Relaxed structures from a DFT study of an adatom of Cl on free-standing monolayer phosphorene

They can include metastable forms and reference structures, such as a clean host or a free molecule. Learned potentials proposed many of the starting structures, and made any amorphous part.

A slab (ClP144, charge +2, net moment 1 μB), relaxed in r2SCAN+rVV10:
145
Lattice="19.7268 0 0 0 27.5215 0 0 0 18" pbc="T T F"
P 1.646 7.29 7.025
P 4.933 7.283 7.024
P 8.219 7.277 7.027
P 11.508 7.277 7.027
P 14.794 7.283 7.024
P 18.081 7.29 7.025
P 6.579 8.748 6.998
P 9.864 8.742 7
P 13.148 8.748 6.998
P 0 8.76 6.99
P 3.292 8.757 6.995
P 16.435 8.757 6.994
P 1.644 11.882 6.968
P 4.932 11.881 6.968
P 8.219 11.881 6.968
P 11.508 11.881 6.968
P 14.796 11.881 6.968
P 18.083 11.882 6.969
P 6.576 13.349 6.967
P 9.864 13.346 6.968
P 13.151 13.349 6.968
P 0 13.353 6.968
P 3.288 13.352 6.967
P 16.439 13.352 6.968
P 1.644 16.477 6.995
P 4.933 16.479 6.995
P 8.22 16.483 6.995
P 11.507 16.483 6.995
P 14.794 16.479 6.995
P 18.083 16.477 6.995
P 0 17.948 7.028
P 3.288 17.948 7.024
P 6.576 17.948 7.02
P 9.864 17.949 7.019
P 13.151 17.948 7.02
P 16.439 17.948 7.023
P 1.642 2.721 7.117
P 4.934 2.686 7.146
P 8.22 2.68 7.145
P 11.507 2.68 7.145
P 14.793 2.686 7.146
P 18.085 2.721 7.117
P 6.58 4.149 7.106
P 9.864 4.145 7.107
P 13.147 4.149 7.106
P 0 4.197 7.086
P 3.307 4.176 7.091
P 16.421 4.176 7.091
P 1.644 21.058 7.099
P 4.939 21.066 7.092
P 8.221 21.083 7.097
P 11.506 21.083 7.097
P 14.788 21.066 7.092
P 18.083 21.058 7.099
P 3.288 22.527 7.142
P 6.573 22.544 7.136
P 9.864 22.548 7.136
P 13.154 22.544 7.136
P 16.439 22.527 7.142
P 0 22.526 7.154
P 4.925 25.642 7.211
P 8.217 25.645 7.19
P 11.51 25.645 7.19
P 14.802 25.642 7.211
P 3.282 27.113 7.217
P 6.57 27.11 7.2
P 9.864 27.11 7.19
P 13.157 27.11 7.2
P 16.445 27.113 7.217
P 1.664 25.616 7.262
P 18.063 25.616 7.262
P 0 27.03 7.308
P 1.648 6.52 9.136
P 4.938 6.507 9.135
P 8.221 6.495 9.137
P 11.506 6.495 9.137
P 14.789 6.507 9.135
P 18.079 6.52 9.136
P 0 9.604 9.071
P 3.288 9.604 9.075
P 6.575 9.602 9.078
P 9.864 9.601 9.079
P 13.152 9.602 9.078
P 16.439 9.604 9.075
P 1.644 11.072 9.064
P 4.933 11.07 9.064
P 8.22 11.065 9.064
P 11.507 11.065 9.064
P 14.794 11.07 9.065
P 18.083 11.072 9.064
P 0 14.162 9.064
P 3.288 14.162 9.063
P 6.576 14.165 9.063
P 9.864 14.166 9.063
P 13.151 14.165 9.063
P 16.439 14.163 9.064
P 1.644 15.63 9.076
P 4.932 15.63 9.076
P 8.22 15.629 9.075
P 11.507 15.629 9.075
P 14.795 15.63 9.076
P 18.083 15.63 9.076
P 0 18.718 9.139
P 3.292 18.721 9.134
P 6.579 18.729 9.129
P 9.864 18.736 9.128
P 13.148 18.729 9.129
P 16.435 18.721 9.134
P 0 0.687 9.197
P 3.289 5.048 9.162
P 6.575 5.032 9.175
P 9.864 5.029 9.176
P 13.152 5.032 9.175
P 16.438 5.048 9.161
P 0 5.056 9.159
P 1.645 20.186 9.169
P 4.933 20.193 9.164
P 8.219 20.198 9.166
P 11.508 20.198 9.166
P 14.794 20.193 9.164
P 18.082 20.186 9.169
P 6.581 23.322 9.248
P 9.864 23.33 9.247
P 13.146 23.322 9.248
P 3.3 0.444 9.297
P 6.579 0.43 9.286
P 9.864 0.429 9.277
P 13.148 0.43 9.286
P 16.427 0.444 9.297
P 4.946 1.916 9.264
P 8.223 1.9 9.257
P 11.504 1.9 9.256
P 14.781 1.916 9.264
P 1.74 2.027 9.264
P 17.987 2.027 9.264
P 0 23.27 9.275
P 3.312 23.273 9.26
P 16.416 23.273 9.26
P 1.661 24.725 9.324
P 18.066 24.725 9.324
P 4.927 24.779 9.291
P 8.219 24.797 9.274
P 11.508 24.797 9.274
P 14.8 24.779 9.291
Cl 0 27.354 11.033

A slab (ClP144, charge +1), relaxed in r2SCAN+rVV10:
145
Lattice="19.7268 0 0 0 27.5215 0 0 0 18" pbc="T T F"
P 0 8.768 7.033
P 3.294 8.765 7.036
P 6.581 8.758 7.037
P 9.864 8.753 7.038
P 13.146 8.758 7.037
P 16.433 8.765 7.036
P 1.645 11.88 7.024
P 4.933 11.878 7.023
P 8.22 11.875 7.021
P 11.507 11.876 7.021
P 14.794 11.878 7.022
P 18.082 11.88 7.023
P 0 13.349 7.019
P 3.29 13.349 7.019
P 6.578 13.347 7.017
P 9.863 13.346 7.017
P 13.149 13.347 7.017
P 16.437 13.349 7.018
P 1.645 16.466 7.025
P 4.934 16.467 7.023
P 8.221 16.468 7.021
P 11.505 16.468 7.021
P 14.793 16.467 7.022
P 18.082 16.466 7.025
P 0 17.935 7.042
P 3.289 17.936 7.037
P 6.578 17.938 7.031
P 9.863 17.94 7.029
P 13.149 17.938 7.031
P 16.438 17.936 7.037
P 1.643 2.736 7.086
P 4.936 2.698 7.111
P 8.22 2.69 7.109
P 11.506 2.69 7.109
P 14.792 2.698 7.112
P 18.085 2.735 7.086
P 0 4.21 7.074
P 3.307 4.189 7.078
P 6.581 4.165 7.09
P 9.864 4.161 7.089
P 13.146 4.164 7.089
P 16.42 4.189 7.077
P 1.646 7.3 7.056
P 4.935 7.291 7.054
P 8.22 7.283 7.054
P 11.507 7.282 7.053
P 14.793 7.291 7.053
P 18.081 7.3 7.056
P 1.645 21.047 7.069
P 18.082 21.047 7.069
P 4.94 21.053 7.06
P 8.221 21.069 7.063
P 11.505 21.069 7.063
P 14.787 21.053 7.06
P 0 22.514 7.109
P 3.29 22.516 7.096
P 6.575 22.535 7.086
P 9.863 22.541 7.086
P 13.152 22.535 7.086
P 16.437 22.516 7.095
P 4.926 25.644 7.144
P 8.218 25.645 7.121
P 11.509 25.645 7.121
P 14.8 25.644 7.144
P 6.571 27.115 7.136
P 9.864 27.117 7.124
P 13.156 27.114 7.134
P 1.664 25.62 7.194
P 18.063 25.619 7.195
P 0 27.032 7.248
P 3.284 27.117 7.155
P 16.443 27.116 7.154
P 0 0.679 9.143
P 0 9.601 9.118
P 3.29 9.599 9.121
P 6.577 9.594 9.122
P 9.864 9.592 9.122
P 13.15 9.594 9.121
P 16.437 9.599 9.12
P 1.646 11.068 9.116
P 4.936 11.066 9.116
P 8.222 11.063 9.115
P 11.506 11.063 9.115
P 14.792 11.066 9.116
P 18.081 11.068 9.116
P 0 14.169 9.109
P 3.29 14.169 9.109
P 6.578 14.169 9.107
P 9.864 14.169 9.107
P 13.149 14.169 9.107
P 16.437 14.169 9.108
P 1.645 15.637 9.111
P 4.934 15.638 9.11
P 8.221 15.639 9.109
P 11.506 15.639 9.108
P 14.793 15.638 9.109
P 18.082 15.637 9.111
P 0 18.734 9.14
P 3.294 18.737 9.134
P 6.581 18.743 9.128
P 9.863 18.748 9.126
P 13.146 18.743 9.128
P 16.433 18.736 9.134
P 1.647 20.2 9.148
P 4.936 20.209 9.141
P 8.221 20.217 9.142
P 11.506 20.217 9.142
P 14.791 20.209 9.141
P 18.08 20.2 9.148
P 3.302 0.433 9.24
P 6.581 0.419 9.226
P 9.863 0.415 9.217
P 13.146 0.418 9.225
P 16.425 0.433 9.238
P 4.948 1.905 9.219
P 8.224 1.892 9.21
P 11.503 1.892 9.21
P 14.779 1.905 9.22
P 1.741 2.015 9.223
P 17.986 2.015 9.223
P 0 5.042 9.157
P 3.291 5.033 9.159
P 6.578 5.015 9.171
P 9.864 5.01 9.17
P 13.149 5.014 9.17
P 16.436 5.033 9.158
P 1.649 6.505 9.155
P 4.941 6.493 9.154
P 8.223 6.483 9.154
P 11.505 6.483 9.153
P 14.786 6.493 9.153
P 18.078 6.505 9.155
P 0 23.28 9.22
P 3.313 23.282 9.205
P 6.583 23.328 9.191
P 9.863 23.335 9.189
P 13.144 23.328 9.19
P 16.414 23.282 9.204
P 4.93 24.787 9.224
P 8.22 24.806 9.205
P 11.507 24.806 9.205
P 14.797 24.787 9.224
P 1.662 24.732 9.257
P 18.065 24.732 9.257
Cl 0.001 27.339 10.983

A slab (ClP144, charge +1, net moment 2 μB), relaxed in r2SCAN+rVV10:
145
Lattice="19.7268 0 0 0 27.5215 0 0 0 18" pbc="T T F"
P 1.643 16.468 6.843
P 4.929 16.468 6.842
P 8.218 16.469 6.841
P 11.509 16.469 6.84
P 14.798 16.468 6.842
P 18.084 16.468 6.843
P 0 17.938 6.84
P 3.286 17.937 6.839
P 6.573 17.935 6.837
P 9.864 17.934 6.836
P 13.154 17.935 6.836
P 16.441 17.937 6.838
P 1.641 21.066 6.832
P 4.925 21.063 6.834
P 8.216 21.061 6.829
P 11.511 21.061 6.829
P 14.802 21.063 6.833
P 18.086 21.066 6.832
P 0 22.537 6.837
P 3.284 22.535 6.833
P 6.572 22.528 6.831
P 9.864 22.524 6.829
P 13.155 22.528 6.83
P 16.443 22.535 6.833
P 8.219 25.647 6.838
P 11.508 25.647 6.838
P 1.643 25.658 6.787
P 4.927 25.661 6.833
P 14.8 25.661 6.833
P 18.085 25.658 6.787
P 0 27.102 6.778
P 3.285 27.134 6.845
P 6.579 27.118 6.849
P 9.864 27.112 6.848
P 13.148 27.118 6.849
P 16.442 27.134 6.844
P 1.634 2.665 6.908
P 4.932 2.692 6.886
P 8.219 2.706 6.872
P 11.508 2.706 6.872
P 14.795 2.692 6.885
P 18.093 2.665 6.908
P 0 4.143 6.894
P 3.278 4.146 6.893
P 16.449 4.146 6.892
P 6.57 4.166 6.879
P 9.864 4.171 6.875
P 13.157 4.166 6.879
P 1.643 7.276 6.877
P 4.929 7.281 6.87
P 8.218 7.285 6.87
P 11.509 7.285 6.87
P 14.798 7.281 6.87
P 18.084 7.276 6.877
P 0 8.746 6.87
P 3.284 8.748 6.869
P 6.572 8.75 6.865
P 9.864 8.75 6.864
P 13.155 8.749 6.865
P 16.443 8.748 6.868
P 1.643 11.873 6.857
P 4.93 11.874 6.857
P 8.219 11.876 6.856
P 11.509 11.876 6.856
P 14.797 11.874 6.856
P 18.084 11.873 6.857
P 0 13.343 6.853
P 3.286 13.343 6.852
P 6.574 13.342 6.851
P 9.864 13.341 6.851
P 13.153 13.342 6.851
P 16.441 13.343 6.852
P 9.864 0.404 8.945
P 13.143 0.395 8.95
P 4.93 11.053 8.949
P 8.219 11.051 8.948
P 11.508 11.051 8.948
P 14.797 11.053 8.949
P 0 14.176 8.94
P 3.287 14.177 8.94
P 6.575 14.179 8.938
P 9.864 14.18 8.937
P 13.153 14.179 8.938
P 16.44 14.177 8.939
P 1.643 15.646 8.936
P 4.93 15.646 8.935
P 8.219 15.645 8.932
P 11.508 15.645 8.932
P 14.797 15.646 8.934
P 18.084 15.646 8.935
P 0 18.771 8.929
P 3.285 18.769 8.927
P 6.573 18.769 8.925
P 9.864 18.77 8.923
P 13.154 18.769 8.924
P 16.442 18.769 8.927
P 1.643 20.24 8.924
P 4.929 20.237 8.925
P 8.218 20.234 8.92
P 11.509 20.234 8.919
P 14.798 20.237 8.924
P 18.084 20.24 8.924
P 9.864 23.346 8.921
P 0 23.379 8.926
P 3.275 23.37 8.921
P 6.569 23.354 8.92
P 13.159 23.354 8.92
P 16.452 23.37 8.921
P 4.929 24.826 8.92
P 8.219 24.812 8.925
P 11.508 24.812 8.925
P 14.798 24.826 8.92
P 1.636 24.85 8.894
P 18.091 24.85 8.894
P 0 0.429 9.045
P 3.295 0.383 8.96
P 6.585 0.395 8.95
P 16.432 0.383 8.959
P 1.68 1.892 9.017
P 4.937 1.854 8.971
P 8.221 1.868 8.958
P 11.506 1.868 8.958
P 14.79 1.854 8.97
P 18.047 1.892 9.017
P 0 4.986 8.978
P 3.288 4.989 8.977
P 6.575 4.996 8.968
P 9.864 4.999 8.966
P 13.152 4.996 8.968
P 16.439 4.989 8.977
P 1.643 6.457 8.971
P 4.929 6.461 8.963
P 8.218 6.463 8.963
P 11.509 6.463 8.962
P 14.798 6.461 8.963
P 18.084 6.457 8.971
P 0 9.583 8.956
P 3.287 9.584 8.956
P 6.574 9.585 8.952
P 9.864 9.586 8.951
P 13.153 9.585 8.952
P 16.44 9.584 8.955
P 1.643 11.053 8.951
P 18.084 11.053 8.95
Cl 0 0.222 11.222

A slab (ClP144, net moment 1 μB), relaxed in r2SCAN+rVV10:
145
Lattice="19.7268 0 0 0 27.5215 0 0 0 18" pbc="T T F"
P 8.22 2.705 6.848
P 11.508 2.705 6.849
P 8.219 16.468 6.849
P 11.508 16.467 6.849
P 3.287 17.938 6.849
P 6.574 17.938 6.846
P 9.864 17.937 6.845
P 13.153 17.937 6.846
P 16.44 17.938 6.849
P 1.641 21.065 6.836
P 4.926 21.059 6.838
P 8.217 21.053 6.833
P 11.51 21.053 6.833
P 14.801 21.059 6.838
P 18.086 21.065 6.836
P 0 22.534 6.838
P 3.285 22.532 6.833
P 6.574 22.525 6.829
P 9.864 22.522 6.827
P 13.153 22.525 6.829
P 16.442 22.532 6.833
P 8.22 25.641 6.824
P 11.507 25.641 6.824
P 1.643 25.659 6.774
P 4.93 25.655 6.818
P 14.796 25.655 6.818
P 18.084 25.659 6.774
P 0 27.102 6.77
P 3.289 27.131 6.827
P 6.581 27.117 6.83
P 9.864 27.111 6.829
P 13.146 27.117 6.83
P 16.438 27.131 6.827
P 1.634 2.664 6.888
P 4.934 2.693 6.863
P 14.794 2.693 6.864
P 18.093 2.664 6.889
P 0 4.142 6.877
P 3.277 4.146 6.875
P 16.45 4.146 6.876
P 6.571 4.17 6.859
P 9.864 4.175 6.853
P 13.156 4.17 6.859
P 1.643 7.277 6.867
P 4.93 7.281 6.859
P 8.219 7.285 6.858
P 11.508 7.285 6.857
P 14.797 7.281 6.859
P 18.084 7.277 6.868
P 0 8.747 6.863
P 3.285 8.75 6.861
P 16.442 8.75 6.861
P 6.573 8.753 6.857
P 9.863 8.755 6.856
P 13.154 8.753 6.857
P 1.644 11.875 6.857
P 4.931 11.875 6.856
P 8.219 11.876 6.855
P 11.508 11.876 6.855
P 14.796 11.875 6.856
P 18.083 11.875 6.857
P 0 13.345 6.857
P 3.287 13.345 6.856
P 6.575 13.345 6.854
P 9.864 13.345 6.854
P 13.152 13.345 6.854
P 16.44 13.345 6.856
P 1.643 16.469 6.851
P 4.93 16.468 6.85
P 14.797 16.468 6.85
P 18.084 16.469 6.851
P 0 17.938 6.851
P 3.298 0.383 8.938
P 6.586 0.395 8.928
P 9.864 0.402 8.923
P 13.141 0.395 8.928
P 16.429 0.383 8.939
P 4.939 1.857 8.947
P 8.222 1.872 8.933
P 11.505 1.872 8.934
P 14.788 1.857 8.948
P 6.576 4.991 8.948
P 9.864 4.993 8.945
P 13.151 4.991 8.948
P 4.93 6.458 8.948
P 8.219 6.462 8.947
P 11.508 6.462 8.947
P 14.797 6.458 8.948
P 0 9.58 8.949
P 3.288 9.581 8.948
P 6.575 9.581 8.945
P 9.864 9.581 8.944
P 13.152 9.581 8.945
P 16.439 9.581 8.948
P 1.644 11.05 8.946
P 4.931 11.051 8.945
P 8.219 11.051 8.944
P 11.508 11.051 8.944
P 14.796 11.051 8.945
P 18.083 11.05 8.946
P 0 14.175 8.944
P 3.288 14.175 8.944
P 6.576 14.175 8.942
P 9.864 14.175 8.941
P 13.152 14.175 8.942
P 16.439 14.175 8.943
P 1.644 15.644 8.941
P 4.932 15.645 8.94
P 8.219 15.645 8.939
P 11.508 15.645 8.939
P 14.796 15.645 8.94
P 18.083 15.644 8.941
P 0 18.773 8.937
P 3.286 18.771 8.935
P 6.574 18.769 8.933
P 9.864 18.769 8.931
P 13.153 18.769 8.932
P 16.441 18.771 8.935
P 1.644 20.242 8.928
P 4.931 20.24 8.929
P 8.219 20.238 8.925
P 11.508 20.238 8.925
P 14.796 20.24 8.929
P 18.084 20.242 8.928
P 9.864 23.347 8.915
P 0 23.388 8.923
P 3.276 23.377 8.916
P 6.57 23.355 8.914
P 13.157 23.355 8.914
P 16.451 23.377 8.916
P 4.933 24.832 8.907
P 8.22 24.818 8.913
P 11.507 24.818 8.913
P 14.795 24.832 8.907
P 1.638 24.856 8.881
P 18.089 24.856 8.881
P 0 0.424 9.028
P 1.681 1.887 8.996
P 18.046 1.887 8.997
P 0 4.982 8.961
P 3.289 4.986 8.96
P 16.438 4.986 8.96
P 1.643 6.454 8.957
P 18.084 6.454 8.957
Cl 0.001 0.241 11.23

A slab (ClP144, charge +1), relaxed in HSE06:
145
Lattice="19.7035 0 0 0 27.4992 0 0 0 18" pbc="T T F"
P 0 13.331 7.047
P 3.286 13.33 7.048
P 6.57 13.329 7.048
P 9.852 13.328 7.049
P 13.133 13.329 7.048
P 16.417 13.33 7.048
P 1.643 16.443 7.027
P 4.929 16.444 7.026
P 8.212 16.445 7.026
P 11.492 16.445 7.026
P 14.775 16.444 7.026
P 18.061 16.443 7.027
P 0 17.912 7.031
P 3.286 17.913 7.028
P 6.57 17.915 7.026
P 9.852 17.918 7.025
P 13.133 17.915 7.026
P 16.418 17.913 7.028
P 4.935 21.036 7.043
P 14.768 21.036 7.044
P 8.212 21.051 7.048
P 11.491 21.051 7.048
P 1.642 2.745 7.117
P 4.931 2.705 7.143
P 8.212 2.695 7.143
P 11.492 2.695 7.144
P 14.773 2.705 7.144
P 18.062 2.745 7.117
P 0 4.218 7.116
P 3.305 4.196 7.119
P 6.575 4.171 7.133
P 9.852 4.166 7.134
P 13.128 4.171 7.133
P 16.399 4.196 7.119
P 1.644 7.295 7.108
P 4.929 7.285 7.108
P 8.211 7.277 7.111
P 11.493 7.277 7.111
P 14.775 7.285 7.109
P 18.06 7.295 7.108
P 9.852 8.747 7.094
P 0 8.762 7.085
P 3.29 8.758 7.089
P 6.573 8.751 7.092
P 13.13 8.751 7.092
P 16.414 8.758 7.089
P 1.643 11.863 7.063
P 4.928 11.86 7.063
P 8.211 11.858 7.064
P 11.493 11.858 7.064
P 14.776 11.86 7.064
P 18.061 11.863 7.063
P 1.644 21.028 7.051
P 18.06 21.027 7.051
P 0 22.495 7.09
P 3.286 22.497 7.08
P 6.568 22.518 7.073
P 9.852 22.524 7.074
P 13.136 22.518 7.073
P 16.418 22.497 7.08
P 4.921 25.63 7.147
P 8.208 25.632 7.122
P 11.496 25.632 7.123
P 14.783 25.629 7.147
P 6.563 27.101 7.148
P 9.852 27.103 7.137
P 13.141 27.101 7.148
P 1.664 25.604 7.206
P 18.04 25.603 7.207
P 3.279 27.102 7.168
P 16.424 27.101 7.168
P 0 27.015 7.27
P 1.643 11.064 9.149
P 18.06 11.064 9.149
P 0 14.166 9.119
P 3.286 14.166 9.119
P 6.57 14.166 9.119
P 9.852 14.165 9.12
P 13.134 14.166 9.119
P 16.418 14.166 9.119
P 1.643 15.633 9.108
P 4.928 15.634 9.108
P 8.211 15.635 9.109
P 11.493 15.635 9.109
P 14.776 15.634 9.109
P 18.061 15.633 9.108
P 0 18.719 9.114
P 3.29 18.723 9.11
P 6.573 18.729 9.106
P 9.852 18.734 9.106
P 13.13 18.729 9.106
P 16.414 18.722 9.11
P 1.644 20.185 9.119
P 4.93 20.194 9.113
P 8.211 20.202 9.116
P 11.493 20.202 9.116
P 14.774 20.194 9.113
P 18.06 20.185 9.119
P 3.3 0.431 9.244
P 6.573 0.413 9.232
P 9.852 0.408 9.223
P 13.131 0.412 9.232
P 16.403 0.431 9.243
P 0 0.684 9.153
P 4.945 1.901 9.233
P 8.215 1.884 9.227
P 11.489 1.884 9.227
P 14.759 1.901 9.234
P 1.744 2.013 9.236
P 17.959 2.013 9.237
P 0 5.036 9.192
P 3.286 5.025 9.193
P 6.57 5.007 9.206
P 9.852 5.002 9.208
P 13.134 5.007 9.206
P 16.418 5.025 9.193
P 1.647 6.498 9.194
P 4.935 6.485 9.195
P 8.213 6.475 9.197
P 11.491 6.475 9.197
P 14.769 6.485 9.195
P 18.056 6.498 9.194
P 0 9.597 9.157
P 3.286 9.595 9.16
P 6.569 9.591 9.163
P 9.852 9.589 9.164
P 13.135 9.591 9.163
P 16.418 9.595 9.16
P 4.929 11.063 9.15
P 8.211 11.06 9.151
P 11.492 11.06 9.151
P 14.775 11.063 9.15
P 0 23.246 9.193
P 3.312 23.252 9.181
P 6.576 23.303 9.168
P 9.852 23.311 9.166
P 13.127 23.303 9.168
P 16.392 23.251 9.181
P 1.661 24.698 9.247
P 18.043 24.697 9.248
P 4.923 24.759 9.208
P 8.211 24.781 9.189
P 11.493 24.781 9.189
P 14.78 24.758 9.209
Cl 0.001 27.319 10.975

A slab (ClP144, charge -1), relaxed in r2SCAN+rVV10:
145
Lattice="19.7268 0 0 0 27.5215 0 0 0 18" pbc="T T F"
P 0 22.587 6.638
P 1.642 2.675 6.667
P 4.929 2.688 6.664
P 8.218 2.699 6.665
P 11.508 2.699 6.665
P 14.797 2.688 6.662
P 18.085 2.675 6.666
P 0 4.148 6.664
P 3.28 4.153 6.664
P 6.57 4.164 6.662
P 9.863 4.169 6.662
P 13.156 4.164 6.661
P 16.446 4.153 6.662
P 1.642 7.294 6.666
P 4.929 7.296 6.667
P 8.218 7.298 6.668
P 11.508 7.298 6.668
P 14.797 7.296 6.666
P 18.084 7.294 6.665
P 0 8.766 6.674
P 3.285 8.766 6.675
P 6.572 8.767 6.678
P 9.863 8.768 6.678
P 13.153 8.767 6.677
P 16.442 8.766 6.675
P 1.641 11.897 6.7
P 4.927 11.895 6.701
P 8.217 11.893 6.701
P 11.509 11.893 6.701
P 14.799 11.895 6.7
P 18.085 11.896 6.7
P 0 13.368 6.701
P 3.284 13.366 6.705
P 6.572 13.362 6.709
P 9.863 13.36 6.71
P 13.154 13.362 6.708
P 16.442 13.366 6.704
P 1.636 16.497 6.723
P 4.919 16.487 6.724
P 8.216 16.473 6.723
P 11.51 16.473 6.722
P 14.807 16.487 6.723
P 18.09 16.497 6.722
P 6.573 17.945 6.724
P 9.863 17.939 6.724
P 13.153 17.944 6.723
P 0 17.972 6.708
P 3.281 17.964 6.715
P 16.445 17.963 6.714
P 8.217 21.049 6.724
P 11.509 21.049 6.723
P 1.614 21.098 6.699
P 4.923 21.065 6.722
P 14.803 21.064 6.72
P 18.112 21.098 6.698
P 3.281 22.537 6.731
P 6.576 22.521 6.721
P 9.863 22.514 6.717
P 13.149 22.52 6.719
P 16.445 22.537 6.728
P 1.641 25.561 6.731
P 4.934 25.615 6.71
P 8.22 25.633 6.699
P 11.506 25.633 6.698
P 14.792 25.615 6.708
P 18.086 25.561 6.732
P 0 27.033 6.698
P 3.27 27.057 6.699
P 6.569 27.094 6.692
P 9.863 27.102 6.689
P 13.157 27.094 6.691
P 16.457 27.057 6.698
P 6.572 4.992 8.749
P 9.863 4.995 8.749
P 13.154 4.992 8.748
P 16.441 4.986 8.749
P 14.8 6.458 8.75
P 18.085 6.455 8.749
P 0 0.374 8.778
P 3.287 0.392 8.778
P 6.575 0.414 8.771
P 9.863 0.42 8.77
P 13.151 0.414 8.77
P 16.439 0.392 8.776
P 1.636 1.852 8.76
P 4.922 1.872 8.755
P 8.217 1.886 8.758
P 11.51 1.886 8.757
P 14.805 1.872 8.754
P 18.09 1.852 8.759
P 0 4.983 8.751
P 3.284 4.986 8.751
P 1.641 6.455 8.75
P 4.926 6.458 8.751
P 8.217 6.461 8.752
P 11.51 6.461 8.751
P -0.001 9.581 8.769
P 3.284 9.581 8.77
P 6.572 9.581 8.771
P 9.863 9.581 8.771
P 13.154 9.581 8.77
P 16.442 9.581 8.769
P 8.217 11.05 8.782
P 11.509 11.05 8.782
P 1.641 11.052 8.784
P 4.928 11.051 8.783
P 14.798 11.051 8.782
P 18.084 11.052 8.783
P -0.001 14.188 8.796
P 3.28 14.186 8.799
P 6.568 14.179 8.8
P 9.863 14.174 8.802
P 13.158 14.18 8.8
P 16.446 14.185 8.797
P 8.217 15.644 8.808
P 11.509 15.644 8.807
P 1.64 15.66 8.814
P 4.926 15.652 8.809
P 14.8 15.653 8.808
P 18.085 15.66 8.813
P -0.001 18.808 8.81
P 3.261 18.802 8.802
P 6.566 18.767 8.811
P 9.863 18.761 8.812
P 13.16 18.767 8.81
P 16.464 18.802 8.801
P 4.928 20.244 8.808
P 8.218 20.229 8.813
P 11.509 20.229 8.812
P 14.798 20.244 8.806
P 1.63 20.287 8.819
P 18.095 20.287 8.818
P 3.288 23.343 8.826
P 6.581 23.35 8.805
P 13.146 23.35 8.803
P 16.438 23.343 8.824
P 9.863 23.353 8.799
P 4.934 24.811 8.804
P 8.221 24.82 8.791
P 11.506 24.82 8.79
P 14.793 24.81 8.802
P 0 23.304 8.929
P 1.642 24.814 8.854
P 18.084 24.814 8.854
Cl 0.006 23.797 11.362

A slab (ClP144, charge -1), relaxed in HSE06:
145
Lattice="19.7035 0 0 0 27.4992 0 0 0 18" pbc="T T F"
P 1.641 7.275 6.634
P 4.923 7.278 6.633
P 8.208 7.28 6.633
P 11.495 7.28 6.633
P 14.78 7.278 6.633
P 18.063 7.275 6.634
P 0 8.745 6.628
P 3.281 8.746 6.628
P 6.565 8.747 6.627
P 9.852 8.748 6.627
P 13.138 8.747 6.627
P 16.423 8.746 6.627
P 1.64 11.873 6.621
P 4.922 11.871 6.62
P 8.208 11.868 6.619
P 11.496 11.868 6.619
P 14.782 11.871 6.62
P 18.064 11.873 6.621
P 0 13.344 6.617
P 3.281 13.342 6.618
P 6.565 13.338 6.619
P 9.852 13.335 6.619
P 13.138 13.338 6.618
P 16.423 13.342 6.618
P 1.635 16.481 6.638
P 4.915 16.469 6.637
P 8.206 16.456 6.634
P 11.497 16.456 6.634
P 14.789 16.469 6.636
P 18.069 16.482 6.638
P 3.279 17.947 6.642
P 6.566 17.928 6.646
P 9.852 17.922 6.644
P 13.138 17.928 6.645
P 16.425 17.947 6.641
P 0 17.958 6.643
P 1.64 2.671 6.671
P 4.923 2.685 6.665
P 8.209 2.695 6.664
P 11.495 2.695 6.664
P 14.78 2.685 6.664
P 18.063 2.67 6.671
P 0 4.14 6.661
P 3.276 4.147 6.658
P 16.427 4.147 6.658
P 6.562 4.159 6.654
P 9.852 4.164 6.653
P 13.141 4.159 6.654
P 8.206 21.04 6.685
P 11.497 21.04 6.684
P 1.608 21.097 6.683
P 4.914 21.056 6.691
P 14.79 21.057 6.69
P 18.096 21.097 6.683
P 3.276 22.531 6.722
P 6.567 22.511 6.702
P 9.852 22.504 6.694
P 13.136 22.511 6.701
P 16.428 22.531 6.721
P 0 22.594 6.67
P 18.066 25.541 6.749
P 4.928 25.6 6.717
P 8.21 25.618 6.7
P 11.494 25.618 6.7
P 14.776 25.599 6.716
P 0 27.013 6.71
P 3.262 27.038 6.712
P 16.441 27.037 6.711
P 6.56 27.078 6.699
P 9.852 27.086 6.695
P 13.143 27.078 6.698
P 1.638 25.542 6.75
P 4.917 1.879 8.747
P 8.208 1.893 8.748
P 11.496 1.893 8.748
P 14.787 1.878 8.747
P 0 4.99 8.729
P 3.282 4.992 8.727
P 6.566 4.998 8.724
P 9.852 5.001 8.723
P 13.138 4.998 8.724
P 16.422 4.992 8.727
P 1.64 6.46 8.714
P 4.922 6.463 8.713
P 8.208 6.467 8.713
P 11.496 6.467 8.713
P 14.782 6.464 8.713
P 18.064 6.46 8.714
P 0 9.579 8.701
P 3.282 9.58 8.701
P 6.566 9.579 8.7
P 9.852 9.579 8.699
P 13.138 9.579 8.699
P 16.422 9.58 8.7
P 1.641 11.049 8.699
P 4.924 11.048 8.697
P 8.209 11.046 8.696
P 11.495 11.046 8.696
P 14.78 11.048 8.697
P 18.063 11.049 8.699
P 0 14.167 8.695
P 3.278 14.164 8.696
P 6.563 14.158 8.696
P 9.852 14.153 8.696
P 13.141 14.158 8.696
P 16.426 14.164 8.696
P 1.64 15.637 8.71
P 4.922 15.629 8.706
P 8.209 15.621 8.704
P 11.495 15.621 8.704
P 14.781 15.629 8.706
P 18.063 15.637 8.71
P 6.561 18.729 8.73
P 9.852 18.723 8.728
P 13.143 18.729 8.729
P 0 18.766 8.738
P 3.263 18.759 8.726
P 16.44 18.759 8.726
P 8.209 20.191 8.75
P 11.495 20.191 8.749
P 0 0.381 8.776
P 3.284 0.399 8.776
P 6.568 0.421 8.766
P 9.852 0.427 8.763
P 13.135 0.421 8.765
P 16.419 0.398 8.776
P 1.635 1.859 8.755
P 18.068 1.858 8.755
P 1.633 20.243 8.766
P 4.924 20.204 8.752
P 14.78 20.205 8.751
P 18.07 20.243 8.766
P 3.287 23.32 8.812
P 6.575 23.322 8.782
P 9.852 23.325 8.771
P 13.13 23.322 8.78
P 16.417 23.32 8.811
P 4.932 24.786 8.796
P 8.212 24.793 8.775
P 11.492 24.793 8.774
P 14.772 24.786 8.794
P 0 23.292 8.949
P 1.644 24.795 8.864
P 18.06 24.795 8.863
Cl 0.002 23.868 11.383
